Relaxed structures from a DFT study of an O vacancy near the interface of amorphous ZrO2 on amorphous Al2O3

They can include metastable forms and reference structures, such as a clean host or a free molecule. Learned potentials proposed many of the starting structures, and made any amorphous part.

A periodic cell (Al104O315Zr80, charge +1, net moment 1 μB), relaxed in HSE06:
499
Lattice="11 11 0 -11 11 0 0 0 23.5601" pbc="T T T"
O 0.702 4.487 0.126
Al 3.302 7.106 0.071
O 0.696 15.53 0.15
Zr -0.008 17.592 0.125
Al 3.292 18.141 0.068
Zr 0.049 6.553 0.165
O 7.232 7.297 0.435
Zr 1.128 9.464 0.393
Zr -6.414 13.23 0.414
Zr 4.623 13.228 0.426
O -1.351 3.069 0.532
O 3.721 5.347 0.534
O -3.857 7.292 0.494
O -1.405 14.071 0.529
O 2.297 11.155 0.58
O 3.717 16.416 0.552
Zr 1.178 20.467 0.64
Zr -2.901 12.779 0.789
Zr 8.136 12.799 0.833
Zr 8.088 8.941 1.047
Zr -6.418 9.93 0.982
Zr 4.503 9.962 1.04
O -0.88 8.262 1.071
Zr -2.902 8.919 1.068
O -0.818 19.347 1.077
O 1.684 7.542 1.249
O 1.682 18.528 1.277
O -6.59 7.735 1.399
O 4.399 7.698 1.423
O -2.413 10.951 1.416
O 8.607 10.966 1.448
O 0.894 1.901 1.648
O -3.585 5.005 1.609
O -3.642 15.993 1.59
O 6.337 9.798 1.732
O 0.866 12.96 1.687
O -4.657 9.787 1.765
Zr 5.29 5.711 1.921
Zr -5.68 5.753 1.897
O -6.853 11.969 1.891
O 4.347 12.05 1.994
O -6.067 14.59 2.012
O 4.988 14.649 2.002
O -0.735 5.831 2.11
O -0.843 16.883 2.117
Zr -0.02 3.851 2.182
O -7.999 9.774 2.232
Zr -0.016 14.827 2.156
O 0.769 9.797 2.387
O -4.163 12.549 2.491
O 0.614 20.892 2.52
O 6.955 12.612 2.604
O 3.326 9.832 2.665
Zr -8.984 11.604 2.812
Zr 2.087 11.582 2.759
O 1.586 4.265 3.137
Zr -0.347 8.053 3.084
O -2.483 8.949 3.122
O 8.496 8.923 3.116
O 1.557 15.342 3.12
Zr -0.413 19.027 3.123
Zr 2.982 7.897 3.234
Zr 2.949 18.887 3.178
Zr -2.756 5.334 3.431
O 3.907 6.083 3.384
O -4.369 6.699 3.384
O 6.626 6.684 3.38
Zr -3.567 10.803 3.447
Zr 7.421 10.775 3.427
Zr -2.746 16.342 3.386
O 3.907 17.123 3.369
O -1.54 3.591 3.562
Zr -5.829 13.337 3.612
Zr 5.172 13.383 3.606
O -1.534 14.608 3.557
O 1.262 7.072 3.895
O 1.258 18.077 3.902
O -7.667 12.492 4.138
O 3.292 12.585 4.113
O -1.922 11.745 4.179
O 9.04 11.704 4.236
O -4.064 14.907 4.204
O 6.926 14.929 4.232
O -1.612 6.939 4.381
O -1.635 17.939 4.42
O -4.909 9.593 4.451
O 6.075 9.588 4.461
O 0.989 11.714 4.463
O -10.027 11.78 4.516
Zr 2.643 15.988 4.633
Zr 2.669 4.956 4.65
O -6.586 14.864 4.71
O 4.396 14.922 4.705
Zr 7.443 7.944 4.879
Zr -3.531 7.967 4.857
O -7.536 8.641 4.93
O -0.102 8.947 4.978
Zr -2.631 13.506 5.022
Zr 8.332 13.488 5.033
O -0.112 19.928 5.019
O 3.482 8.385 5.108
O -4.467 12.413 5.055
O 6.459 12.471 5.162
Zr -0.599 10.829 5.525
Zr 10.395 10.818 5.545
O 1.843 3.376 5.692
O -3.483 5.987 5.697
O 8.483 9.621 5.675
O -2.512 9.672 5.652
O 1.818 14.395 5.672
O -3.499 16.976 5.713
Zr -8.652 12.386 6.016
Zr 2.321 12.396 5.965
Zr -5.164 15.73 5.996
Zr 5.806 15.788 5.997
Zr -0.1 7.148 6.092
Zr -6.213 9.467 6.141
Zr 4.773 9.454 6.144
Zr -0.11 18.145 6.13
O 1.602 5.918 6.165
O 1.601 16.93 6.191
O -0.992 1.927 6.286
O -0.782 5.172 6.313
O -6.823 11.43 6.336
O 4.129 11.417 6.298
O -0.98 12.926 6.281
O -0.793 16.162 6.312
O 4.151 16.977 6.435
O 4.148 5.869 6.453
O -4.487 8.337 6.631
O -3.247 3.482 6.701
O 6.49 8.327 6.65
O -3.277 14.47 6.689
O -9.711 10.854 6.791
O 1.272 10.865 6.774
Zr 0.753 4.123 7.241
O -6.094 14.245 7.212
O 4.89 14.282 7.195
Zr 0.745 15.119 7.238
Zr 5.732 12.42 7.449
Zr -2.495 5.249 7.52
O 1.121 8.086 7.451
Zr -5.249 12.407 7.521
Zr -2.498 16.236 7.535
O 1.114 19.089 7.485
O -1.595 7.313 7.639
Zr -3.178 9.711 7.573
Zr 7.799 9.717 7.578
O -1.077 10.457 7.584
O 9.914 10.466 7.589
Zr 2.886 6.894 7.68
O -3.218 11.814 7.666
O 7.767 11.817 7.65
Zr 2.864 17.895 7.741
O -1.591 18.285 7.666
O 1.595 2.308 7.933
O -7.227 8.736 7.92
O 3.777 8.729 7.95
O -5.165 10.346 7.942
O 5.813 10.365 7.915
O 1.576 13.313 7.923
O -4.57 5.3 7.965
O -4.563 16.284 7.973
Zr -1.454 1.616 8.261
Zr -1.428 12.6 8.267
O -0.965 3.724 8.429
O -0.983 14.717 8.425
O 1.571 5.446 8.546
Zr 0.747 9.872 8.457
Zr 0.733 20.884 8.476
O 1.552 16.429 8.565
O -6.97 12.006 8.928
O 4.005 12.007 8.895
Zr -5.879 15.228 9.045
Zr 5.129 15.22 9.041
O 6.172 13.418 9.225
O -4.809 13.427 9.256
O 4.113 6.059 9.441
O 4.115 17.048 9.443
O -0.006 0.731 9.527
O -2.377 5.586 9.543
O -2.626 9.257 9.477
O 8.372 9.25 9.473
Zr -6.674 10.031 9.539
Zr 4.325 10.045 9.534
O 0.008 11.718 9.527
O -2.384 16.575 9.558
O 3.241 3.641 9.766
O -8.792 10.431 9.796
O 2.209 10.424 9.793
Zr -8.726 12.785 9.802
Zr 2.276 12.777 9.785
O 3.242 14.638 9.774
Zr -1.526 7.446 9.915
Zr -1.528 18.434 9.921
O 0.069 8.708 10.04
O -2.048 2.188 10.125
O -2.029 13.168 10.127
O 0.065 19.707 10.053
O -5.227 8.512 10.167
O 5.779 8.515 10.169
O 2.308 7.4 10.293
O 2.312 18.393 10.259
Zr 2.169 5.335 10.489
Zr 2.162 16.32 10.5
O 0.853 3.74 10.648
Zr -1.378 4.067 10.619
O 0.847 14.727 10.646
Zr -1.38 15.054 10.623
O -5.172 10.956 10.704
O 5.846 10.961 10.676
O -0.362 6.076 11.096
Zr -6.511 7.278 11.091
Zr 4.487 7.289 11.091
Zr -5.389 12.894 11.131
Zr 5.626 12.892 11.117
O -5.399 15.05 11.079
O 5.618 15.045 11.071
O -0.36 17.066 11.095
Zr -3.707 9.623 11.187
Zr 7.294 9.62 11.186
O -7.337 9.111 11.441
O 3.672 9.126 11.443
Zr -0.803 0.867 11.469
Zr -0.793 11.857 11.473
O -7.3 12.623 11.47
O 3.718 12.601 11.46
O -2.539 7.861 11.589
Zr 1.57 8.947 11.568
O -2.536 18.859 11.594
Zr 1.561 19.942 11.571
O 1.297 1.451 11.747
O 1.308 12.444 11.744
O -2.759 11.329 11.924
O 8.236 11.336 11.922
O -2.737 4.476 12.128
O -2.744 15.461 12.127
O -0.809 2.748 12.249
O 3.27 5.924 12.205
O -4.814 6.573 12.194
O 6.186 6.576 12.196
O 3.267 16.928 12.202
Al -4.455 4.842 12.274
O -0.025 10.114 12.293
O -0.805 13.739 12.256
Al -4.46 15.844 12.273
O -0.029 21.122 12.287
Al 0.894 3.189 12.369
Al 0.899 14.177 12.368
Al -0.209 6.289 12.866
Al -8.265 12.229 12.927
Al 2.748 12.221 12.921
O -4.524 13.098 12.935
O 6.475 13.104 12.935
Al -0.21 17.276 12.865
O 1.153 7.466 13.007
O 1.148 18.461 13.001
Al -3.431 7.355 13.116
Al -3.431 18.354 13.118
O 0.697 4.797 13.215
O -4.021 9.106 13.153
O 6.982 9.109 13.155
O 0.712 15.79 13.205
O -8.881 10.479 13.402
O 2.124 10.479 13.411
Al -2.881 12.334 13.51
Al 8.116 12.344 13.509
O 2.211 2.899 13.553
O 2.218 13.889 13.553
O -1.877 6.325 13.682
O -1.877 17.311 13.676
Al 2.774 6.597 13.813
O -6.753 11.654 13.83
O 4.251 11.655 13.842
O -1.162 11.755 13.836
O 9.831 11.763 13.837
Al 2.774 17.588 13.814
O -4.362 4.648 14.034
O -4.368 15.64 14.033
Al -2.578 4.57 14.13
O -7.44 8.195 14.142
O 3.57 8.199 14.143
Al -10.674 10.684 14.058
Al 0.333 10.678 14.066
Al -2.583 15.558 14.127
O -2.348 2.835 14.438
Al -7.417 10.023 14.431
Al 3.589 10.025 14.445
Al -5.369 12.529 14.413
Al 5.633 12.537 14.419
O -2.35 13.824 14.439
O 4.4 5.888 14.673
O -3.963 11.458 14.707
O 7.041 11.467 14.709
O 4.401 16.886 14.665
Al 1.518 4.087 14.844
Al -4.138 9.684 14.831
Al 6.866 9.695 14.831
Al 1.527 15.07 14.846
O -4.212 7.344 14.902
O 6.795 7.34 14.901
O 0.847 1.197 15.087
Al -0.783 2.128 15.088
O 0.85 12.189 15.1
Al -0.779 13.119 15.085
O 1.959 5.829 15.25
Al -6.082 7.554 15.192
Al 4.925 7.556 15.195
O 1.961 16.815 15.246
Al -5.581 15.633 15.298
Al 5.426 15.64 15.302
O -5.812 9.505 15.429
O 5.198 9.506 15.437
O -0.188 9.64 15.397
O -0.189 20.643 15.387
O -0.18 3.84 15.486
O -5.774 13.837 15.545
O -0.177 14.83 15.471
O 5.24 13.849 15.55
O -2.772 9.182 15.833
O 8.227 9.191 15.838
O -2.58 5.223 15.964
O -7.948 10.787 15.952
O 3.059 10.78 15.969
O -2.58 16.208 15.962
Al -2.798 7.317 16.092
Al -2.798 18.321 16.091
O 2.377 3.188 16.169
Al -8.816 12.332 16.222
Al 2.187 12.321 16.241
O 2.38 14.175 16.18
O -1.025 7.089 16.388
O -1.025 18.079 16.371
Al -1.679 10.419 16.543
Al 9.319 10.429 16.545
O -1.392 12.217 16.485
O 9.613 12.23 16.495
Al -0.777 5.193 16.605
Al -0.78 16.174 16.599
Al 0.055 8.462 16.691
Al 0.05 19.454 16.671
O -6.655 7.38 16.856
O 4.351 7.396 16.861
Al 2.228 6.242 16.993
Al 2.222 17.224 16.989
O -5.151 15.884 17.056
O 5.848 15.89 17.066
Al -6.653 10.304 17.164
Al 4.364 10.318 17.185
O 1.624 7.918 17.347
Al -5.519 13.429 17.315
Al 5.498 13.445 17.324
O 1.615 18.9 17.333
O -5.74 11.759 17.411
O 5.276 11.775 17.396
Al -3.362 4.671 17.51
O 0.691 5.503 17.539
O -3.774 13.839 17.525
Al -3.363 15.636 17.497
O 0.688 16.476 17.528
O 7.244 13.861 17.55
O -3.644 7.16 17.683
Al -2.512 12.65 17.742
O -3.643 18.175 17.679
O -0.643 9.711 17.816
O -2.981 10.967 17.816
O 8.04 10.984 17.842
Al 8.505 12.667 17.766
O -0.648 20.696 17.803
O -8.543 12.545 17.929
Al 2.507 3.389 17.957
Al -5.382 7.637 18.011
Al 5.627 7.656 18.011
O 2.466 12.536 17.95
Al 2.516 14.376 17.973
O -1.454 4.383 18.101
O 3.174 5.183 18.064
O -1.451 15.335 18.088
O 3.173 16.174 18.064
O -5.453 9.364 18.197
O 5.577 9.383 18.224
O -8.029 10.056 18.383
O 2.994 10.068 18.409
Al 4.888 4.995 18.62
O -6.621 14.174 18.581
O 4.392 14.176 18.597
Al 4.881 15.991 18.632
Al 2.141 8.655 18.883
Al -4.096 10.218 18.908
Al 6.947 10.218 18.945
Al 2.127 19.641 18.868
O 1.12 3.549 19.123
O 1.142 14.539 19.145
Al 0.111 5.066 19.221
Al 0.107 16.037 19.209
O -3.413 16.098 19.235
O -1.879 2.074 19.342
O -3.415 5.119 19.257
O -1.904 13.046 19.317
O -5.713 6.591 19.37
O 5.307 6.594 19.357
Al -0.309 10.382 19.424
Al -8.33 11.497 19.423
Al -2.992 17.929 19.441
Al -0.311 21.355 19.41
Al -3.003 6.95 19.468
Al 2.677 11.503 19.459
O -1.255 17.756 19.579
O -1.27 6.861 19.66
O -3.359 8.827 19.724
O 7.73 8.832 19.726
O -10.15 11.61 19.72
Al -2.221 3.848 19.777
O 0.679 8.986 19.841
O 0.851 11.631 19.766
Al -2.219 14.82 19.77
O 0.657 19.949 19.82
O 1.124 17.214 20.144
O 1.124 6.243 20.159
O 3.045 7.922 20.182
O 3.026 18.929 20.184
Al 0.964 2.289 20.339
O -4.324 11.411 20.273
O 6.731 11.415 20.319
Al 0.982 13.31 20.404
O -5.69 15.44 20.445
O -8.287 12.997 20.45
O 2.736 13.002 20.483
O 5.323 15.44 20.47
Al -0.027 18.499 20.544
Al 0.007 7.551 20.6
O -1.564 10.787 20.568
O 9.494 10.804 20.595
Al -7.055 14.213 20.551
Al 3.957 14.221 20.596
O -0.8 4.31 20.729
O -7.263 10.635 20.738
Al -2.766 12.272 20.707
O -0.777 15.208 20.74
O 3.757 10.628 20.769
Al 8.291 12.282 20.755
Al 2.687 6.306 21.003
O -3.213 14.026 21.043
Al 2.665 17.317 21.01
O 7.834 14.047 21.092
Al -5.313 6.085 21.191
Al 5.714 6.082 21.164
O -3.757 6.946 21.193
O -3.727 17.946 21.159
O 2.952 4.512 21.335
Al -3.775 8.683 21.435
Al 7.288 8.682 21.436
Al -7.067 8.899 21.392
Al 3.975 8.873 21.393
Al -5.752 11.296 21.419
O 2.965 15.54 21.364
Al 5.278 11.274 21.453
O -5.98 13.226 21.587
O 5.049 13.226 21.613
O 5.683 9.346 21.698
O -5.361 9.367 21.74
Al -4.663 14.463 21.836
O 4.314 6.937 21.942
Al 6.36 14.466 21.861
O 0.33 2.441 22.018
O -6.704 6.983 21.96
O 0.432 13.409 22.117
O -0.116 18.954 22.233
O 0.057 8.04 22.312
Al -1.487 10.633 22.315
Al 9.63 10.643 22.339
Al -0.733 3.891 22.526
O -2.563 12.01 22.482
O 8.57 12.037 22.526
O -4.655 5.073 22.624
O -2.607 9.302 22.601
O 8.434 9.359 22.607
Al -0.684 14.846 22.562
O -4.636 16.072 22.584
O 1.943 6.332 22.658
O 1.924 17.388 22.661
O -1.613 5.499 22.978
O -1.611 16.458 22.963
Al 2.453 4.517 23.086
O 3.136 8.919 23.065
O -7.898 9.02 23.077
O 0.041 10.931 23.087
O -10.775 10.975 23.097
Al 2.462 15.554 23.127
O 5.082 11.338 23.23
O -5.966 11.353 23.195
Al 1.078 1.647 23.439
O 2.679 2.684 23.387
Al -3.283 5.726 23.532
Al 1.254 12.546 23.512
O -4.476 13.683 23.494
O 6.574 13.675 23.514
O 2.753 13.783 23.454
Al -3.275 16.695 23.519

A periodic cell (Al104O315Zr80), relaxed in HSE06:
499
Lattice="11 11 0 -11 11 0 0 0 23.5601" pbc="T T T"
Al 3.28 7.132 0.091
O 0.694 15.535 0.149
Zr -0.006 17.599 0.14
Al 3.266 18.152 0.102
O 0.704 4.506 0.158
Zr 0.019 6.553 0.175
Zr 1.104 9.468 0.398
Zr -6.382 13.229 0.421
Zr 4.617 13.231 0.423
O -1.392 3.081 0.543
O -3.872 7.276 0.487
O 7.137 7.268 0.478
O -1.395 14.074 0.533
Zr 1.155 20.516 0.486
O 3.726 5.403 0.559
O 2.287 11.156 0.586
O 3.71 16.424 0.562
Zr -2.884 12.78 0.809
Zr 8.123 12.785 0.814
O -0.902 8.277 1.067
Zr -2.943 8.921 1.068
Zr 8.044 8.917 1.058
Zr -6.492 9.962 1.057
Zr 4.479 9.975 1.055
O -0.9 19.305 1.077
O 1.659 7.557 1.27
O 1.664 18.571 1.285
O 4.373 7.75 1.436
O -6.616 7.753 1.428
O -2.412 10.944 1.414
O 8.58 10.945 1.428
O -3.592 5.002 1.599
O -3.612 15.991 1.601
O 0.881 1.953 1.674
O 6.309 9.805 1.749
O 0.861 12.963 1.685
O -4.674 9.807 1.769
Zr -5.678 5.764 1.899
Zr 5.316 5.751 1.913
O -6.76 12.034 1.957
O 4.341 12.056 1.991
O -6.029 14.635 2.009
O 4.983 14.652 2.001
O -0.776 5.848 2.114
O -0.819 16.861 2.12
Zr 0 3.822 2.178
Zr -0.009 14.835 2.163
O 0.746 9.815 2.389
O 0.726 20.868 2.428
O -4.105 12.577 2.541
O -7.737 9.828 2.631
O 6.953 12.614 2.585
O 3.307 9.851 2.692
Zr -8.936 11.59 2.764
Zr 2.073 11.591 2.764
O 1.586 4.318 3.135
Zr -0.362 8.063 3.076
O -2.501 8.947 3.122
O 8.488 8.943 3.119
O 1.578 15.335 3.121
Zr -0.38 19.06 3.082
Zr 2.972 7.914 3.248
Zr 2.966 18.903 3.245
Zr -2.728 5.342 3.398
O 3.917 6.116 3.385
O -4.355 6.7 3.381
O 6.645 6.697 3.383
Zr 7.421 10.783 3.427
Zr -2.722 16.349 3.389
O 3.92 17.117 3.379
Zr -3.58 10.789 3.452
O -1.524 3.602 3.568
Zr -5.828 13.361 3.599
Zr 5.18 13.375 3.593
O -1.523 14.606 3.563
O 1.246 7.096 3.916
O 1.239 18.093 3.918
O -7.675 12.554 4.138
O 3.295 12.581 4.115
O -1.934 11.737 4.188
O 9.05 11.717 4.217
O -4.048 14.924 4.213
O 6.945 14.932 4.216
O -1.612 6.952 4.388
O -1.613 17.96 4.399
O -4.929 9.581 4.466
O 6.08 9.593 4.469
O 0.985 11.725 4.47
O -10.016 11.752 4.489
Zr 2.684 4.967 4.641
Zr 2.674 15.966 4.631
O -6.57 14.897 4.705
O 4.419 14.901 4.707
Zr -3.532 7.955 4.867
Zr 7.465 7.956 4.876
O -0.111 8.961 4.977
Zr -2.642 13.506 5.015
Zr 8.347 13.498 5.017
O -0.102 19.962 4.98
O -7.526 8.417 5.115
O 3.48 8.392 5.128
O -4.495 12.438 5.104
O 6.474 12.467 5.144
Zr -0.604 10.837 5.525
Zr 10.407 10.835 5.532
O 1.847 3.388 5.687
O -3.476 5.991 5.707
O 8.494 9.64 5.671
O -2.524 9.675 5.651
O 1.83 14.389 5.676
O -3.475 16.99 5.711
Zr -8.658 12.392 5.976
Zr 2.332 12.394 5.968
Zr -5.144 15.743 5.991
Zr 5.845 15.752 5.993
Zr -0.079 7.152 6.073
Zr 4.788 9.455 6.148
Zr -0.076 18.153 6.077
O 1.621 5.925 6.165
Zr -6.21 9.449 6.154
O 1.624 16.925 6.167
O -0.984 1.938 6.279
O -0.768 5.18 6.307
O -6.842 11.412 6.326
O 4.143 11.418 6.306
O -0.981 12.93 6.277
O -0.768 16.178 6.303
O 4.171 5.886 6.466
O 4.175 16.906 6.465
O -4.48 8.331 6.65
O -3.251 3.491 6.686
O 6.509 8.333 6.653
O -3.252 14.486 6.686
O -9.709 10.863 6.787
O 1.279 10.868 6.779
Zr 0.763 4.13 7.236
O -6.087 14.255 7.197
O 4.903 14.268 7.199
Zr 0.762 15.131 7.235
O 1.128 8.094 7.446
Zr -2.479 5.259 7.521
Zr -5.251 12.409 7.481
Zr 5.748 12.419 7.455
Zr -2.476 16.257 7.524
O 1.127 19.094 7.452
O -1.583 7.311 7.643
Zr -3.178 9.716 7.574
Zr 7.817 9.723 7.575
O -1.077 10.463 7.583
O 9.927 10.472 7.588
Zr 2.898 6.901 7.676
O -3.218 11.821 7.661
O 7.782 11.824 7.654
Zr 2.896 17.901 7.685
O -1.575 18.298 7.654
O 1.584 2.317 7.933
O -5.165 10.353 7.939
O 5.827 10.366 7.923
O 1.585 13.319 7.926
O -4.548 5.292 7.972
O -7.211 8.731 7.963
O 3.788 8.734 7.959
O -4.545 16.289 7.971
Zr -1.432 1.618 8.257
Zr -1.431 12.613 8.257
O -0.963 3.733 8.425
O -0.965 14.73 8.421
O 1.579 5.455 8.544
Zr 0.747 9.876 8.453
O 1.578 16.452 8.547
Zr 0.746 20.878 8.459
O -6.972 12.011 8.923
O 4.016 12.011 8.906
Zr -5.868 15.232 9.028
Zr 5.132 15.232 9.033
O -4.813 13.426 9.235
O 6.182 13.425 9.227
O 4.12 6.061 9.443
O 4.118 17.061 9.447
O 0.007 0.732 9.527
O -2.372 5.59 9.547
O -2.62 9.258 9.479
O 8.38 9.258 9.475
Zr -6.67 10.042 9.545
Zr 4.329 10.048 9.537
O 0.005 11.725 9.522
O -2.373 16.585 9.551
O 3.25 3.64 9.761
O -8.789 10.432 9.796
O 2.21 10.428 9.792
Zr -8.726 12.781 9.79
Zr 2.281 12.782 9.783
O 3.249 14.641 9.768
Zr -1.521 7.447 9.913
Zr -1.519 18.445 9.91
O 0.076 8.708 10.039
O 0.075 19.709 10.043
O -2.034 2.188 10.12
O -2.029 13.184 10.12
O -5.22 8.515 10.181
O 5.781 8.518 10.175
O 2.315 7.401 10.301
O 2.312 18.4 10.302
Zr 2.182 5.33 10.482
Zr 2.174 16.331 10.487
Zr -1.375 4.071 10.618
O 0.854 14.742 10.646
Zr -1.373 15.066 10.616
O 0.858 3.745 10.652
O -5.159 10.962 10.702
O 5.847 10.965 10.686
O -0.363 6.076 11.1
Zr -6.515 7.288 11.097
Zr 4.486 7.292 11.093
Zr -5.392 12.9 11.111
Zr 5.622 12.899 11.11
O -5.386 15.053 11.065
O 5.62 15.052 11.067
O -0.358 17.074 11.095
Zr -3.701 9.621 11.188
Zr 7.3 9.623 11.184
O -7.33 9.128 11.449
O 3.673 9.132 11.445
Zr -0.796 0.869 11.465
Zr -0.791 11.864 11.464
O -7.297 12.619 11.471
O 3.716 12.609 11.464
O -2.534 7.86 11.592
Zr 1.571 8.948 11.567
O -2.534 18.862 11.588
Zr 1.567 19.948 11.571
O 1.299 1.453 11.748
O 1.307 12.451 11.74
O -2.752 11.333 11.918
O 8.241 11.34 11.921
O -2.737 4.476 12.129
O -2.739 15.469 12.125
O -0.807 2.75 12.249
O 3.27 5.919 12.205
O -4.814 6.576 12.2
O 6.187 6.577 12.194
O -0.803 13.745 12.25
O 3.271 16.918 12.207
Al -4.455 4.845 12.273
O -0.026 10.119 12.288
Al -4.456 15.847 12.265
O -0.032 21.121 12.288
Al 0.896 3.191 12.372
Al 0.899 14.186 12.365
Al -0.209 6.286 12.869
Al -8.264 12.228 12.927
Al 2.743 12.225 12.921
O -4.529 13.094 12.924
O 6.473 13.104 12.931
Al -0.208 17.283 12.864
O 1.151 7.465 13.011
O 1.149 18.465 13.01
Al -3.429 7.355 13.117
Al -3.429 18.357 13.112
O 0.694 4.794 13.226
O -4.014 9.106 13.157
O 6.986 9.11 13.153
O 0.702 15.793 13.213
O -8.885 10.479 13.406
O 2.12 10.481 13.408
Al -2.884 12.335 13.501
Al 8.116 12.344 13.505
O 2.209 2.896 13.56
O 2.213 13.891 13.555
O -1.877 6.323 13.688
O -1.878 17.318 13.677
Al 2.768 6.59 13.812
O -6.76 11.653 13.841
O 4.245 11.657 13.844
O -1.166 11.758 13.835
O 9.832 11.763 13.838
Al 2.769 17.588 13.813
O -4.362 4.647 14.035
O -4.367 15.641 14.026
Al -2.578 4.568 14.131
O -7.439 8.193 14.141
O 3.562 8.195 14.139
Al -10.678 10.681 14.06
Al 0.327 10.679 14.061
Al -2.582 15.561 14.119
O -2.348 2.833 14.437
Al -7.42 10.02 14.436
Al 3.584 10.022 14.439
Al -5.37 12.529 14.407
Al 5.631 12.537 14.413
O -2.352 13.826 14.432
O 4.398 5.885 14.664
O -3.963 11.46 14.702
O 7.038 11.466 14.704
O 4.399 16.886 14.67
Al -4.138 9.688 14.832
Al 6.861 9.693 14.827
Al 1.52 15.072 14.847
Al 1.519 4.077 14.855
O -4.211 7.339 14.905
O 6.788 7.338 14.896
O 0.843 1.191 15.097
Al -0.785 2.123 15.091
O 0.844 12.188 15.098
Al -0.786 13.119 15.083
Al -6.082 7.554 15.193
Al 4.918 7.553 15.188
O 1.959 16.816 15.249
O 1.961 5.821 15.257
Al -5.58 15.634 15.291
Al 5.425 15.64 15.302
O -5.812 9.503 15.426
O 5.191 9.502 15.427
O -0.192 9.638 15.394
O -0.195 20.64 15.39
O -0.179 3.832 15.497
O -5.773 13.842 15.534
O 5.234 13.848 15.545
O -0.182 14.828 15.477
O -2.775 9.18 15.837
O 8.222 9.184 15.832
O -2.577 5.213 15.975
O -7.959 10.77 15.961
O 3.046 10.774 15.964
O -2.582 16.208 15.958
Al -2.8 7.313 16.096
Al -2.804 18.316 16.086
O 2.377 3.175 16.182
Al -8.821 12.319 16.235
Al 2.179 12.32 16.237
O 2.375 14.174 16.179
O -1.026 7.084 16.395
O -1.031 18.081 16.378
Al -1.683 10.419 16.544
Al 9.312 10.423 16.542
O -1.399 12.217 16.484
O 9.601 12.223 16.491
Al -0.775 5.184 16.62
Al -0.785 16.175 16.6
Al 0.051 8.46 16.687
Al 0.044 19.457 16.679
O -6.655 7.388 16.857
O 4.336 7.384 16.852
Al 2.231 6.235 16.999
Al 2.215 17.226 16.992
O -5.157 15.879 17.053
O 5.843 15.889 17.067
Al -6.659 10.304 17.174
Al 4.343 10.316 17.182
O 1.617 7.911 17.347
Al -5.522 13.431 17.306
Al 5.484 13.442 17.318
O 1.611 18.904 17.34
O -5.746 11.762 17.38
O 5.259 11.771 17.389
Al -3.369 4.66 17.514
O -3.775 13.837 17.52
O 7.232 13.854 17.538
Al -3.369 15.635 17.493
O 0.682 16.48 17.531
O 0.694 5.492 17.552
O -3.645 7.156 17.687
Al -2.515 12.649 17.745
O -3.656 18.164 17.67
O -0.645 9.71 17.814
O -2.983 10.966 17.822
O 8.015 10.972 17.824
Al 8.485 12.654 17.755
O -0.651 20.707 17.807
O -8.55 12.529 17.944
O 2.452 12.532 17.947
Al 2.511 3.372 17.974
Al -5.381 7.641 18.013
Al 5.613 7.644 18.005
Al 2.51 14.374 17.972
O -1.443 4.368 18.118
O 3.173 5.173 18.071
O -1.456 15.337 18.088
O 3.166 16.176 18.063
O -5.449 9.37 18.202
O 5.552 9.373 18.207
O -8.029 10.057 18.401
O 2.974 10.066 18.407
Al 4.886 4.984 18.625
O -6.618 14.165 18.581
O 4.38 14.174 18.588
Al 4.873 15.991 18.632
Al 2.123 8.652 18.884
Al -4.088 10.213 18.922
Al 6.919 10.211 18.927
Al 2.12 19.643 18.879
O 1.133 14.538 19.141
O 1.138 3.535 19.151
Al 0.12 5.039 19.235
Al 0.103 16.038 19.212
O -3.421 16.093 19.232
O -1.901 2.052 19.328
O -3.412 5.106 19.258
O -1.906 13.046 19.319
O -5.714 6.593 19.367
O 5.299 6.588 19.355
Al -0.323 10.375 19.428
Al -8.34 11.495 19.45
Al -3.011 17.921 19.439
Al -0.321 21.367 19.421
Al -3.006 6.934 19.472
Al 2.657 11.502 19.458
O -1.272 17.764 19.582
O -1.275 6.821 19.681
O -3.343 8.818 19.722
O 7.682 8.815 19.71
Al -2.217 3.826 19.783
O 0.658 8.972 19.84
O -10.161 11.617 19.762
O 0.835 11.629 19.765
Al -2.222 14.821 19.768
O 0.645 19.953 19.822
O 1.115 17.218 20.147
O 1.111 6.223 20.181
O 3.023 7.916 20.182
O 3.016 18.93 20.195
O -4.326 11.41 20.28
O 6.686 11.408 20.292
Al 0.972 2.297 20.406
Al 0.965 13.311 20.403
O -5.693 15.435 20.449
O -8.275 12.995 20.468
O 2.72 13.005 20.475
O 5.301 15.443 20.462
Al -0.04 18.501 20.546
Al -0.003 7.536 20.611
O -1.574 10.784 20.573
O 9.434 10.778 20.57
Al -7.054 14.214 20.582
Al 3.938 14.225 20.598
Al -2.77 12.273 20.714
Al 8.245 12.272 20.727
O -0.781 15.214 20.74
O -0.775 4.214 20.754
O -7.274 10.631 20.763
O 3.72 10.63 20.77
Al 2.675 6.304 21.022
O -3.211 14.029 21.042
Al 2.656 17.322 21.023
O 7.793 14.029 21.056
Al -5.324 6.085 21.192
Al 5.693 6.076 21.174
O -3.763 6.94 21.189
O -3.746 17.933 21.163
O 2.955 4.519 21.36
Al -3.775 8.676 21.43
Al 7.236 8.669 21.416
Al -7.064 8.89 21.405
Al 3.941 8.873 21.394
Al -5.753 11.279 21.446
Al 5.248 11.271 21.447
O 2.95 15.543 21.37
O -5.968 13.222 21.603
O 5.028 13.227 21.609
O 5.646 9.348 21.68
O -5.359 9.362 21.707
Al -4.654 14.458 21.848
O 4.3 6.946 21.943
Al 6.344 14.461 21.853
O -6.71 6.98 21.964
O 0.42 2.395 22.118
O 0.425 13.415 22.116
O -0.116 18.953 22.233
O 0.041 8.043 22.316
Al -1.499 10.632 22.324
Al 9.529 10.61 22.317
O -2.562 12.016 22.488
O 8.494 12.019 22.497
Al -0.682 3.84 22.572
O -4.658 5.068 22.61
O -2.621 9.3 22.604
O 8.362 9.318 22.605
Al -0.688 14.855 22.567
O -4.649 16.066 22.593
O 1.932 6.344 22.676
O 1.918 17.393 22.671
O -1.608 5.487 22.965
O -1.621 16.469 22.967
Al 2.467 4.541 23.125
O 3.106 8.927 23.063
O -7.903 8.999 23.092
O 0.033 10.94 23.083
Al 2.457 15.56 23.134
O 0.088 21.898 23.06
O -5.944 11.34 23.226
O 5.065 11.336 23.224
O 2.748 2.761 23.443
Al 1.252 1.518 23.508
Al -3.282 5.712 23.521
Al 1.245 12.548 23.513
O -4.445 13.689 23.503
O 6.558 13.68 23.506
O 2.746 13.787 23.454
Al -3.286 16.695 23.527
